Relaxed point defects in Tb5ThAs6 (C2/m)

Each is one defect in a periodic cell, named by the atoms that it adds and removes. Nearby atoms may have rearranged, and its site needn't be the most stable one. Unless it was free, the lattice is the bulk crystal's, which may come from another functional.

One Th vacancy (As24Tb20Th3), relaxed in r2SCAN+rVV10:
47
Lattice="-5.9708 -6.1976 6.7478 -5.9708 6.1976 6.7478 -2.379 24.7906 -13.4942" pbc="T T T"
Tb -3.574 22.643 -10.12
As -2.365 16.505 -8.398
As -5.953 22.7 -8.421
As -5.953 26.881 -8.421
Tb -4.745 16.57 -6.815
Tb -4.745 20.615 -6.815
Tb -8.375 22.768 -6.678
Tb -8.375 26.813 -6.678
As -3.591 14.482 -5.065
As -7.166 16.502 -5.072
As -7.166 20.684 -5.072
As -7.118 24.791 -5.088
Tb -2.385 8.274 -3.373
Tb -6.037 14.422 -3.373
Th -5.967 18.593 -3.366
Tb -9.545 20.74 -3.373
As -4.763 8.276 -1.682
As -4.794 12.395 -1.677
As -8.376 18.593 -1.695
As -11.972 24.791 -1.657
As -8.336 14.483 -1.65
Tb -7.196 12.395 -0.059
Tb -7.178 8.28 -0.018
Tb -7.178 16.511 -0.018
Tb -10.763 18.593 0.015
Tb -14.298 24.791 -0.012
Tb -3.544 6.198 0.06
As -2.364 0 1.696
As -5.946 6.198 1.678
As -5.977 10.317 1.683
As -9.535 12.395 1.684
As -9.562 16.507 1.682
Th -4.773 0 3.367
Tb -4.704 4.171 3.374
Th -8.356 6.198 3.374
Tb -8.356 10.319 3.374
Tb -12.007 16.566 3.375
As -7.177 0 5.065
As -7.149 4.111 5.067
As -7.149 8.284 5.067
As -10.734 10.317 5.066
Tb -9.533 4.115 6.767
Tb -9.533 8.28 6.767
As -8.376 -2.088 8.399
As -8.376 2.088 8.399
As -11.948 8.276 8.431
Tb -10.674 2.027 10.122
